Relaxed point defects in Cu6TiMoSe8 (P-42m)

Each is one defect in a periodic cell, named by the atoms that it adds and removes. Nearby atoms may have rearranged, and its site needn't be the most stable one. Unless it was free, the lattice is the bulk crystal's, which may come from another functional.

Mo in place of one Cu atom (Cu23Mo5Se32Ti4, charge +3), loosely relaxed in r2SCAN:
64
Lattice="-11.2106 0 0 0 -11.2106 0 -5.6053 -5.6053 11.1672" pbc="T T T"
Cu -2.832 -11.175 0.005
Ti -0.067 -11.192 0.004
Cu -0.029 -8.366 0.039
Cu -8.441 -5.569 0.009
Cu -5.668 -2.779 0.044
Mo -8.43 -11.182 0.053
Se -1.421 -9.799 1.401
Se -7.07 -9.696 1.428
Se -9.832 -6.976 1.411
Se -4.24 -6.985 1.367
Se -7.05 -4.177 1.433
Se -1.423 -4.158 1.39
Se -9.784 -1.452 1.412
Se -4.241 -1.359 1.378
Cu -11.242 -11.168 2.8
Cu -5.633 -11.214 2.794
Cu -11.246 -5.57 2.789
Cu -5.628 -5.587 2.791
Se -12.56 -12.626 4.179
Se -6.962 -12.631 4.193
Se -9.795 -9.85 4.192
Se -4.212 -9.859 4.172
Se -12.561 -7.012 4.185
Se -6.957 -7.004 4.203
Se -9.802 -4.268 4.198
Se -4.193 -4.26 4.182
Cu -13.983 -11.246 5.563
Mo -11.178 -11.241 5.577
Cu -8.375 -11.249 5.59
Mo -5.585 -11.235 5.584
Cu -11.173 -8.436 5.581
Cu -5.576 -8.443 5.583
Cu -13.983 -5.646 5.577
Mo -11.196 -5.631 5.587
Cu -8.38 -5.645 5.606
Mo -5.569 -5.627 5.586
Cu -11.164 -2.83 5.578
Cu -5.561 -2.836 5.58
Se -12.568 -9.861 6.949
Se -9.81 -12.606 6.993
Se -4.194 -12.608 6.972
Se -6.956 -9.864 6.979
Se -9.824 -7 7.01
Se -4.196 -7.027 6.98
Se -12.58 -4.227 6.958
Se -6.949 -4.247 6.983
Cu -11.187 -11.212 8.375
Cu -5.577 -11.247 8.379
Cu -5.589 -5.662 8.367
Cu -11.18 -5.556 8.365
Se -12.653 -12.569 9.749
Se -12.709 -6.986 9.749
Se -15.372 -15.361 9.755
Se -9.818 -15.385 9.772
Se -7.019 -12.607 9.772
Se -15.428 -9.788 9.751
Se -9.863 -9.744 9.771
Se -7.037 -6.969 9.777
Cu -11.233 -13.952 11.099
Cu -5.637 -8.406 11.11
Ti -11.194 -16.764 11.164
Ti -11.262 -11.165 11.163
Cu -8.442 -11.167 11.164
Ti -5.62 -11.185 11.165

Mo in place of one Cu atom (Cu23Mo5Se32Ti4, charge +2, atomic moments summing to 0.9 μB), loosely relaxed in r2SCAN:
64
Lattice="-11.2106 0 0 0 -11.2106 0 -5.6053 -5.6053 11.1672" pbc="T T T"
Mo -8.427 -11.177 0.046
Ti -0.069 -11.184 0.002
Cu -0.03 -8.381 0.039
Cu -8.442 -5.568 0.005
Cu -5.664 -2.767 0.038
Se -1.44 -9.787 1.409
Se -9.838 -6.973 1.406
Se -4.238 -6.987 1.371
Se -7.046 -4.178 1.429
Se -1.427 -4.157 1.393
Se -9.825 -1.449 1.437
Se -4.223 -1.372 1.381
Se -7.031 -9.702 1.462
Cu -11.248 -11.166 2.793
Cu -5.624 -11.227 2.789
Cu -11.247 -5.57 2.787
Cu -5.631 -5.591 2.788
Se -12.559 -12.624 4.179
Se -6.959 -12.635 4.192
Se -4.209 -9.867 4.172
Se -9.799 -9.85 4.189
Se -12.559 -7.01 4.184
Se -6.958 -7.01 4.199
Se -9.8 -4.265 4.194
Se -4.197 -4.265 4.181
Cu -13.982 -11.248 5.565
Mo -11.182 -11.235 5.577
Cu -8.375 -11.249 5.585
Mo -5.582 -11.242 5.583
Cu -11.171 -8.432 5.581
Cu -5.57 -8.446 5.581
Cu -13.983 -5.646 5.58
Mo -11.193 -5.628 5.587
Cu -8.38 -5.646 5.603
Mo -5.572 -5.634 5.586
Cu -11.162 -2.827 5.577
Cu -5.561 -2.839 5.582
Se -9.813 -12.598 6.996
Se -4.192 -12.612 6.975
Se -12.571 -9.852 6.951
Se -6.952 -9.867 6.978
Se -9.824 -6.998 7.01
Se -4.197 -7.026 6.982
Se -6.949 -4.251 6.98
Se -12.577 -4.224 6.955
Cu -5.576 -11.251 8.38
Cu -11.189 -11.198 8.378
Cu -5.583 -5.657 8.374
Cu -11.182 -5.556 8.371
Se -15.413 -15.347 9.732
Se -12.645 -12.568 9.75
Se -12.667 -7.002 9.725
Se -9.816 -15.375 9.766
Se -7.022 -12.604 9.773
Se -15.437 -9.787 9.752
Se -9.856 -9.746 9.776
Se -7.043 -6.973 9.764
Cu -11.24 -13.967 11.118
Cu -5.639 -8.388 11.121
Ti -11.195 -16.771 11.164
Cu -8.437 -16.779 11.165
Ti -11.255 -11.167 11.165
Cu -8.441 -11.169 11.162
Ti -5.631 -11.183 11.164
